Relaxed structures from a DFT study of the reaction Si2H6(g) → SiH3* + SiH3* (dissociative adsorption) at two neighbouring top atoms (bare Si and bare Si) on otherwise H-covered Si(111)

They can include metastable forms and reference structures, such as a clean host or a free molecule. Learned potentials proposed many of the starting structures, and made any amorphous part.

A slab (H22Si74), relaxed in r2SCAN+rVV10 with the first 27 atoms held:
96
Lattice="11.5311 0 0 -5.7655 9.9862 0 0 0 30" pbc="T T F"
H 0 0 6
H 3.844 0 6
H 7.687 0 6
H -1.922 3.329 6
H 1.922 3.329 6
H 5.765 3.329 6
H -3.844 6.657 6
H 0 6.657 6
H 3.844 6.657 6
Si 0 0 7.49
Si 3.844 0 7.49
Si 7.687 0 7.49
Si -1.922 3.329 7.49
Si 1.922 3.329 7.49
Si 5.765 3.329 7.49
Si -3.844 6.657 7.49
Si 0 6.657 7.49
Si 3.844 6.657 7.49
Si 0 2.219 8.275
Si 3.844 2.219 8.275
Si 7.687 2.219 8.275
Si -1.922 5.548 8.275
Si 1.922 5.548 8.275
Si 5.766 5.548 8.275
Si -3.844 8.877 8.275
Si 0 8.877 8.275
Si 3.844 8.877 8.275
Si -0.001 2.218 10.623
Si 3.843 2.218 10.625
Si 7.689 2.219 10.625
Si -1.924 5.548 10.622
Si 1.922 5.547 10.625
Si 5.769 5.549 10.623
Si -3.846 8.875 10.624
Si 0 8.877 10.624
Si 3.846 8.878 10.625
Si 1.92 1.107 11.407
Si 5.767 1.109 11.41
Si 9.611 1.109 11.415
Si -0.003 4.438 11.405
Si 3.848 4.44 11.405
Si 7.688 4.438 11.412
Si -1.921 7.766 11.409
Si 1.924 7.767 11.408
Si 5.765 7.766 11.416
Si 1.911 1.097 13.759
Si 5.766 1.107 13.763
Si 9.621 1.113 13.768
Si -0.012 4.428 13.756
Si 3.848 4.432 13.757
Si 7.699 4.433 13.765
Si -1.931 7.773 13.763
Si 1.923 7.774 13.763
Si 5.774 7.783 13.774
Si 7.695 0.006 14.549
Si 1.919 3.325 14.52
Si 5.773 3.329 14.541
Si -0.001 6.654 14.525
Si 3.847 6.654 14.532
Si -0.002 0.006 14.597
Si 3.841 0.005 14.552
Si 9.611 3.323 14.58
Si 7.686 6.651 14.552
Si 3.832 -0.001 16.907
Si 7.699 0.011 16.901
Si 1.822 3.194 16.872
Si -1.82 3.265 16.933
Si 5.779 3.314 16.89
Si -3.831 6.667 16.904
Si -0.041 6.673 16.891
Si 3.893 6.686 16.903
Si 0.009 0.114 16.957
Si 1.929 5.484 17.309
Si 3.833 2.234 17.637
Si 7.722 2.235 17.658
Si -1.929 5.499 17.654
Si 5.79 5.527 17.657
Si -3.866 8.89 17.67
Si 0.008 8.896 17.654
Si 3.866 8.912 17.669
Si 0.007 2.233 18.03
H 1.87 5.074 19.023
H 3.812 2.254 19.136
H 7.69 2.217 19.155
H 5.768 5.537 19.155
H -1.899 5.555 19.152
H -3.824 8.866 19.167
H -0.001 8.883 19.15
H 3.825 8.865 19.166
H 0.699 6.736 20.324
Si 1.584 5.559 20.474
H 2.93 5.988 20.926
H -0.743 3.568 21.276
H 1.491 2.552 21.447
Si 0.67 3.762 21.662
H 0.751 4.164 23.095

A slab (H22Si74), relaxed in r2SCAN+rVV10 with the first 27 atoms held:
96
Lattice="11.5311 0 0 -5.7655 9.9862 0 0 0 30" pbc="T T F"
H 0 0 6
H 3.844 0 6
H 7.687 0 6
H -1.922 3.329 6
H 1.922 3.329 6
H 5.765 3.329 6
H -3.844 6.657 6
H 0 6.657 6
H 3.844 6.657 6
Si 0 0 7.49
Si 3.844 0 7.49
Si 7.687 0 7.49
Si -1.922 3.329 7.49
Si 1.922 3.329 7.49
Si 5.765 3.329 7.49
Si -3.844 6.657 7.49
Si 0 6.657 7.49
Si 3.844 6.657 7.49
Si 0 2.219 8.275
Si 3.844 2.219 8.275
Si 7.687 2.219 8.275
Si -1.922 5.548 8.275
Si 1.922 5.548 8.275
Si 5.766 5.548 8.275
Si -3.844 8.877 8.275
Si 0 8.877 8.275
Si 3.844 8.877 8.275
Si 0 2.22 10.627
Si 3.843 2.218 10.626
Si 7.689 2.216 10.624
Si -1.919 5.547 10.625
Si 1.921 5.547 10.626
Si 5.765 5.546 10.621
Si -3.842 8.878 10.621
Si 0.002 8.877 10.623
Si 3.843 8.878 10.624
Si 1.922 1.11 11.415
Si 5.766 1.108 11.41
Si 9.612 1.11 11.417
Si 0.002 4.437 11.42
Si 3.843 4.437 11.41
Si 7.689 4.436 11.401
Si -1.92 7.769 11.405
Si 1.923 7.766 11.412
Si 5.767 7.767 11.396
Si 7.688 4.435 13.749
Si 5.769 7.765 13.743
Si 1.921 1.108 13.772
Si 5.766 1.108 13.762
Si 9.613 1.11 13.774
Si 0 4.438 13.78
Si 3.843 4.438 13.764
Si -1.921 7.771 13.756
Si 1.924 7.765 13.766
Si 5.769 3.329 14.539
Si -3.843 6.655 14.523
Si 3.852 6.658 14.539
Si 1.923 9.985 14.55
Si 3.845 0 14.552
Si 1.923 3.328 14.563
Si 9.605 3.331 14.558
Si -0.001 6.661 14.55
Si 5.768 9.975 14.552
Si -1.923 3.332 16.92
Si 1.935 3.323 16.934
Si 5.775 3.329 16.887
Si -3.842 6.653 16.867
Si 0.002 6.659 16.909
Si 3.855 6.656 16.895
Si -1.917 9.983 16.906
Si 1.925 9.984 16.9
Si 5.77 9.966 16.913
Si 0.004 2.205 17.588
Si 1.933 5.552 17.598
Si 3.868 2.215 17.67
Si 7.687 2.214 17.668
Si 5.777 5.545 17.653
Si -1.927 5.559 17.66
Si -3.833 8.857 17.66
Si 0.006 8.877 17.67
Si 3.84 8.868 17.669
H 5.792 5.55 19.148
H 3.912 2.226 19.163
H 7.663 2.21 19.163
H -1.97 5.609 19.152
H -3.823 8.804 19.152
H 0.006 8.881 19.165
H 3.825 8.853 19.163
H 0.441 4.298 19.964
H 1.971 1.258 20.338
H 11.307 0.265 20.429
H -1.715 3.323 20.476
Si -0.299 3.418 20.914
Si 0.665 1.285 21.041
H -0.275 4.08 22.248
H 0.897 0.901 22.461
